Relaxed structures from a DFT study of a free-standing (100) film of 8 cation layers cut from tetragonal (P42/nmc) ZrO2; indexed on a 3.6 × 3.6 × 5.2 Å cell, with 5 H2O taken up on each face per 37 Å² cell

They can include metastable forms, forms that only their symmetry keeps from distorting, and reference structures, such as a clean host or a free molecule. Many lattices were held, and may come from another functional. Learned potentials proposed many of the starting structures, and made any amorphous part.

A film (20 H, 42 O and 16 Zr atoms), relaxed in r2SCAN+rVV10:
78
Lattice="5.2038 0 0 0 7.1895 0 0 0 35.9" pbc="T T F"
H 3.761 1.037 6.989
O 4.052 0.735 7.852
H 4.533 1.495 8.268
H 4.66 6.32 8.634
H 2.745 0.246 9.038
H 4.69 3.509 9.142
O 0.001 2.69 9.214
O 5.135 5.685 9.196
H 0.947 2.982 9.277
H 2.454 4.598 9.388
H 0.804 6.124 9.35
O 2.484 3.692 9.727
O 2.26 6.979 9.748
H 4.494 1.952 10.718
H 4.426 5.493 10.704
O 3.947 1.782 11.519
O 3.945 5.418 11.576
O 1.377 1.806 11.802
Zr 2.374 3.589 11.778
O 1.367 5.374 11.827
Zr 2.365 7.174 11.757
O 3.581 0.038 13.444
Zr 5.103 1.788 13.401
O 3.59 3.599 13.441
Zr 5.105 5.385 13.405
O 0.946 0 13.509
O 0.947 3.588 13.539
Zr 2.56 0.003 15.294
O 1.527 1.795 15.276
O 4.126 1.813 15.258
Zr 2.552 3.596 15.299
O 1.524 5.399 15.27
O 4.116 5.401 15.254
Zr 5.184 1.802 17.032
O 1.019 3.602 17.049
Zr 5.181 5.399 17.027
O 1.019 0.003 17.061
O 3.622 0.008 17.063
O 3.619 3.602 17.067
O 4.167 5.397 18.85
Zr 2.605 0.008 18.887
O 1.564 1.808 18.855
O 4.164 1.8 18.854
Zr 2.607 3.602 18.89
O 1.563 5.397 18.867
O 1.061 0.016 20.641
Zr 0.025 1.807 20.622
O 1.062 3.601 20.648
Zr 0.032 5.405 20.617
O 3.675 3.598 20.662
O 3.667 7.184 20.659
O 1.643 1.811 22.407
O 1.642 5.412 22.378
Zr 2.689 0.022 22.515
O 4.211 1.771 22.472
Zr 2.686 3.616 22.51
O 4.202 5.399 22.476
O 1.212 0.005 24.116
O 1.22 3.626 24.089
Zr 0.214 5.413 24.139
Zr 0.224 1.827 24.158
O 3.845 3.578 24.339
O 3.846 0.027 24.396
H 3.365 3.5 25.211
H 3.298 7.043 25.196
O 0.327 2.02 26.168
O 0.103 5.297 26.188
H 0.134 4.389 26.52
H 1.786 2.861 26.574
H 1.643 6.001 26.634
O 2.659 3.301 26.726
O 2.589 6.293 26.689
H 3.105 5.475 26.766
H 5.045 1.557 26.872
H 3.137 2.666 27.287
H 3.267 0.294 27.644
O 3.749 1.052 28.066
H 4.07 0.731 28.911

A film (20 H, 42 O and 16 Zr atoms), relaxed in r2SCAN+rVV10:
78
Lattice="5.2038 0 0 0 7.1895 0 0 0 35.6" pbc="T T F"
H 1.792 1.951 6.981
O 2.103 1.643 7.834
H 2.225 2.461 8.435
H 0.262 5.514 8.733
H 1.258 0.577 8.791
O 5.137 4.602 8.823
H 3.311 0.646 8.875
H 0.771 4.13 9.02
H 3.231 4.025 9.052
O 2.457 3.579 9.436
O 0.959 7.099 9.459
H 5.171 0.079 9.592
O 3.655 0.292 9.709
H 4.311 1.777 10.531
H 4.488 5.116 10.454
O 4.27 2.339 11.326
O 3.952 5.277 11.262
Zr 2.398 7.029 11.328
O 1.367 5.325 11.509
O 1.606 1.701 11.559
Zr 2.452 3.542 11.553
O 3.617 0.019 13.003
Zr 0.002 1.743 13.146
Zr 5.119 5.35 13.127
O 0.985 3.564 13.241
O 3.594 3.699 13.266
O 0.988 7.134 13.253
O 4.133 1.744 14.935
Zr 2.599 7.168 14.94
O 1.531 1.777 14.969
Zr 2.539 3.573 15.031
O 1.546 5.372 14.998
O 4.15 5.52 14.971
Zr 5.177 1.772 16.741
Zr 5.199 5.4 16.745
O 3.614 0.036 16.777
O 1.013 3.582 16.77
O 3.634 3.598 16.757
O 1.029 7.187 16.759
Zr 2.606 0.004 18.582
O 1.561 1.797 18.564
O 4.163 1.812 18.562
Zr 2.607 3.592 18.592
O 1.563 5.394 18.564
O 4.165 5.393 18.553
Zr 0.028 1.802 20.327
O 1.063 3.598 20.342
Zr 0.032 5.4 20.322
O 1.059 0.009 20.351
O 3.672 3.6 20.368
O 3.668 7.186 20.36
O 1.644 1.81 22.109
O 1.644 5.407 22.082
Zr 2.69 0.019 22.215
O 4.212 1.771 22.177
Zr 2.69 3.612 22.218
O 4.205 5.399 22.18
O 1.214 0.003 23.818
O 1.223 3.623 23.795
Zr 0.217 5.411 23.843
Zr 0.226 1.824 23.863
O 3.85 3.58 24.045
O 3.847 0.025 24.099
H 3.369 3.501 24.917
H 3.3 7.044 24.899
O 0.331 2.018 25.872
O 0.108 5.3 25.894
H 0.139 4.393 26.228
H 1.789 2.863 26.27
H 1.647 6.003 26.343
O 2.663 3.302 26.422
O 2.592 6.297 26.4
H 3.111 5.481 26.471
H 5.05 1.557 26.579
H 3.139 2.668 26.983
H 3.267 0.3 27.346
O 3.75 1.059 27.764
H 4.053 0.75 28.619

A film (20 H, 42 O and 16 Zr atoms), relaxed in r2SCAN+rVV10:
78
Lattice="5.2038 0 0 0 7.1895 0 0 0 35.3" pbc="T T F"
H 1.75 5.546 6.978
O 2.079 5.237 7.824
H 2.21 6.054 8.424
H 0.256 1.917 8.719
O 5.134 1.004 8.813
H 1.246 4.171 8.786
H 3.298 4.234 8.858
H 3.23 0.427 9.035
H 0.771 0.535 9.009
O 2.456 7.174 9.42
O 0.948 3.501 9.452
H 5.159 3.668 9.583
O 3.643 3.881 9.692
H 4.487 1.52 10.443
H 4.309 5.368 10.513
O 3.95 1.681 11.251
Zr 2.393 3.431 11.317
O 4.267 5.928 11.309
O 1.366 1.725 11.497
O 1.604 5.295 11.545
Zr 2.451 7.133 11.537
O 3.615 3.612 12.991
Zr 5.119 1.752 13.118
Zr 0 5.337 13.13
O 0.986 3.538 13.236
O 0.985 7.155 13.23
O 3.595 0.095 13.251
Zr 2.602 3.572 14.925
O 4.135 5.331 14.921
O 1.548 1.778 14.98
O 4.15 1.917 14.959
O 1.531 5.368 14.958
Zr 2.538 7.167 15.015
Zr 5.201 1.803 16.739
Zr 5.179 5.367 16.724
O 3.638 7.177 16.739
O 1.033 3.592 16.751
O 3.619 3.624 16.764
O 1.018 7.176 16.751
O 1.558 1.797 18.546
O 4.175 1.766 18.532
O 1.574 5.403 18.544
Zr 2.617 0.021 18.572
Zr 2.595 3.586 18.558
O 4.158 5.402 18.558
O 1.063 0.021 20.338
O 3.648 3.472 20.337
O 1.045 3.613 20.316
Zr 0.055 5.413 20.281
O 3.662 0.059 20.375
Zr 5.195 1.819 20.37
O 4.201 5.294 22.044
O 1.606 1.852 22.058
O 1.608 5.424 22.067
Zr 2.592 0.054 22.166
Zr 2.677 3.637 22.178
O 4.18 1.778 22.306
O 0.988 0.096 23.75
O 1.227 3.664 23.799
Zr 0.143 5.446 23.757
Zr 0.198 1.959 23.978
O 3.847 3.711 24.044
O 3.529 6.65 23.986
H 3.488 0.021 24.781
H 3.311 3.872 24.853
O 4.15 1.509 25.602
H 2.634 1.722 25.714
O 1.642 1.89 25.845
O 0.14 5.407 25.874
H 1.827 4.858 26.286
H 4.571 4.961 26.258
H 4.495 1.156 26.436
H 1.343 1.222 26.512
O 2.666 4.386 26.481
H 2.337 3.474 26.573
H 0.377 6.527 26.87
O 0.502 0.156 27.471
H 0.818 7.038 28.322

A film (20 H, 42 O and 16 Zr atoms), relaxed in r2SCAN+rVV10:
78
Lattice="5.2038 0 0 0 7.1895 0 0 0 35.3" pbc="T T F"
H 1.729 5.229 6.976
O 2.062 5.54 7.821
H 2.196 4.723 8.421
H 0.252 1.67 8.72
O 5.128 2.582 8.81
H 1.235 6.605 8.785
H 3.289 6.537 8.856
H 0.763 3.053 9.008
H 3.222 3.164 9.032
O 2.449 3.608 9.419
O 0.938 0.085 9.452
H 5.148 7.107 9.582
O 3.634 6.891 9.689
H 4.477 2.069 10.434
H 4.306 5.404 10.518
O 3.941 1.906 11.243
Zr 2.385 0.157 11.314
O 4.262 4.847 11.315
O 1.358 1.865 11.49
Zr 2.444 3.645 11.536
O 1.598 5.484 11.545
O 3.611 7.165 12.986
Zr 5.11 1.839 13.105
Zr 5.202 5.447 13.136
O 0.983 0.058 13.234
O 0.977 3.622 13.229
O 3.584 3.481 13.25
Zr 2.599 0.022 14.923
O 1.526 5.417 14.946
O 4.126 5.437 14.922
O 4.156 1.655 14.953
O 1.547 1.815 14.994
Zr 2.53 3.62 15.015
Zr 5.197 1.796 16.73
O 1.012 3.616 16.749
O 3.631 3.569 16.737
Zr 5.171 5.42 16.733
O 1.023 0.003 16.753
O 3.608 7.149 16.763
O 1.566 1.816 18.533
O 4.17 5.339 18.536
O 4.148 1.785 18.551
Zr 2.61 3.626 18.572
O 1.549 5.398 18.557
Zr 2.586 7.185 18.557
O 1.034 0.024 20.314
Zr 0.042 1.822 20.279
O 1.057 3.613 20.337
O 3.635 7.053 20.336
O 3.657 3.639 20.376
Zr 5.191 5.414 20.37
O 4.194 1.688 22.043
O 1.6 1.828 22.068
O 1.595 5.445 22.053
Zr 2.668 0.041 22.177
Zr 2.583 3.648 22.165
O 4.17 5.367 22.307
O 0.98 3.689 23.75
O 1.218 0.064 23.798
Zr 0.135 1.847 23.756
O 3.838 0.113 24.044
O 3.521 3.051 23.983
Zr 0.186 5.55 23.979
H 3.48 3.611 24.779
H 3.301 0.274 24.853
O 4.137 5.099 25.601
H 2.621 5.313 25.714
O 1.629 5.483 25.848
O 0.131 1.809 25.872
H 1.818 1.261 26.286
H 4.562 1.363 26.257
H 4.482 4.745 26.435
O 2.656 0.788 26.482
H 1.33 4.815 26.515
H 2.326 7.066 26.573
H 0.365 2.929 26.87
O 0.488 3.747 27.471
H 0.8 3.439 28.324

A film (20 H, 42 O and 16 Zr atoms), relaxed in r2SCAN+rVV10:
78
Lattice="5.2038 0 0 0 7.1895 0 0 0 35.3" pbc="T T F"
H 1.653 5.617 6.976
O 1.997 5.271 7.802
H 2.213 6.066 8.395
H 0.28 1.945 8.737
H 3.136 4.064 8.712
O 0.036 1.003 8.794
H 1.09 4.234 8.804
H 3.282 0.474 9.012
H 0.916 0.593 8.961
O 2.525 0.009 9.404
O 0.799 3.594 9.495
O 3.475 3.612 9.499
H 4.986 3.656 9.541
H 4.576 1.506 10.439
H 4.656 5.566 10.477
O 4.042 1.638 11.252
Zr 2.436 3.547 11.265
O 4.136 5.663 11.281
O 1.463 1.8 11.512
O 1.533 5.362 11.507
Zr 2.47 7.181 11.516
O 3.594 3.593 12.998
Zr 5.152 1.802 13.11
Zr 5.19 5.378 13.139
O 0.99 0 13.185
O 3.617 0.019 13.222
O 0.969 3.585 13.258
O 4.134 1.876 14.934
Zr 2.588 3.593 14.908
O 4.134 5.318 14.932
O 1.538 5.406 14.942
Zr 2.553 0.005 15
O 1.532 1.786 14.963
O 3.633 0 16.737
Zr 5.187 1.821 16.719
O 1.029 3.603 16.722
O 3.615 3.586 16.747
Zr 5.184 5.381 16.73
O 1.014 0.003 16.754
O 1.565 1.822 18.529
O 4.148 1.789 18.546
O 1.55 5.395 18.541
O 4.17 5.37 18.526
Zr 2.612 3.626 18.55
Zr 2.584 7.187 18.556
O 1.031 0.028 20.292
Zr 0.042 1.829 20.272
O 1.051 3.622 20.342
O 3.626 7.061 20.335
O 3.656 3.652 20.364
Zr 5.186 5.421 20.366
O 4.194 1.694 22.036
O 1.591 5.458 22.048
O 1.598 1.832 22.061
Zr 2.668 0.049 22.181
Zr 2.578 3.658 22.15
O 4.166 5.376 22.303
Zr 0.132 1.857 23.749
O 0.977 3.698 23.742
O 1.215 0.073 23.797
O 3.835 0.121 24.044
O 3.516 3.058 23.972
Zr 0.183 5.557 23.977
H 3.469 3.616 24.768
H 3.299 0.283 24.852
O 4.133 5.106 25.597
H 2.617 5.318 25.712
O 1.625 5.488 25.845
O 0.126 1.82 25.867
H 1.812 1.268 26.281
H 4.557 1.373 26.251
H 4.477 4.749 26.43
O 2.65 0.796 26.478
H 1.326 4.821 26.513
H 2.321 7.073 26.571
H 0.359 2.937 26.867
O 0.481 3.755 27.469
H 0.787 3.446 28.324

A film (20 H, 42 O and 16 Zr atoms), relaxed in r2SCAN+rVV10:
78
Lattice="5.2038 0 0 0 7.1895 0 0 0 35.1" pbc="T T F"
H 1.788 5.24 7.024
O 2.103 5.548 7.876
H 2.226 4.729 8.476
H 0.268 1.674 8.779
H 1.26 6.613 8.835
O 5.141 2.586 8.87
H 3.313 6.542 8.914
H 0.776 3.059 9.065
H 3.234 3.164 9.09
O 0.961 0.09 9.502
O 2.462 3.611 9.474
H 5.172 7.11 9.635
O 3.657 6.897 9.748
H 4.493 2.074 10.493
H 4.32 5.409 10.576
O 3.956 1.912 11.301
Zr 2.403 0.16 11.369
O 4.275 4.851 11.372
O 1.373 1.866 11.548
Zr 2.456 3.649 11.592
O 1.611 5.489 11.601
O 3.625 7.168 13.042
Zr 5.123 1.841 13.165
Zr 0.009 5.45 13.193
O 0.996 0.06 13.294
O 3.597 3.486 13.306
O 0.988 3.625 13.282
Zr 2.606 0.025 14.978
O 4.164 1.658 15.009
O 1.555 1.821 15.049
O 1.536 5.417 15.002
O 4.136 5.442 14.979
Zr 2.543 3.622 15.069
O 1.035 0.005 16.802
Zr 0.002 1.8 16.788
O 1.024 3.619 16.813
O 3.641 3.572 16.791
Zr 5.181 5.421 16.792
O 3.622 7.152 16.821
Zr 2.596 0 18.605
O 1.57 1.81 18.59
O 4.155 1.795 18.606
Zr 2.613 3.628 18.629
O 4.18 5.333 18.594
O 1.558 5.409 18.617
Zr 0.037 1.824 20.344
O 1.052 0.03 20.404
O 1.057 3.612 20.378
O 3.657 3.638 20.436
Zr 5.198 5.412 20.436
O 3.652 7.065 20.381
O 4.182 1.695 22.105
O 1.588 1.849 22.136
O 1.6 5.429 22.103
Zr 2.644 0.044 22.199
Zr 2.598 3.648 22.23
O 4.172 5.368 22.356
O 1.194 0.066 23.821
Zr 0.142 1.854 23.829
O 0.989 3.697 23.848
O 3.815 0.123 24.091
O 3.532 3.064 24.065
Zr 0.172 5.543 24.059
H 3.437 3.67 24.823
H 3.243 0.177 24.864
O 4.107 5.162 25.646
H 2.559 5.568 25.77
O 0.239 1.697 25.93
O 1.566 5.654 25.903
H 0.484 0.821 26.253
H 4.225 4.596 26.44
H 1.39 4.915 26.542
H 1.048 2.801 26.835
H 4.218 2.525 27.098
O 1.363 3.508 27.472
O 3.979 3.274 27.677
H 3.003 3.271 27.78
H 0.607 3.58 28.076
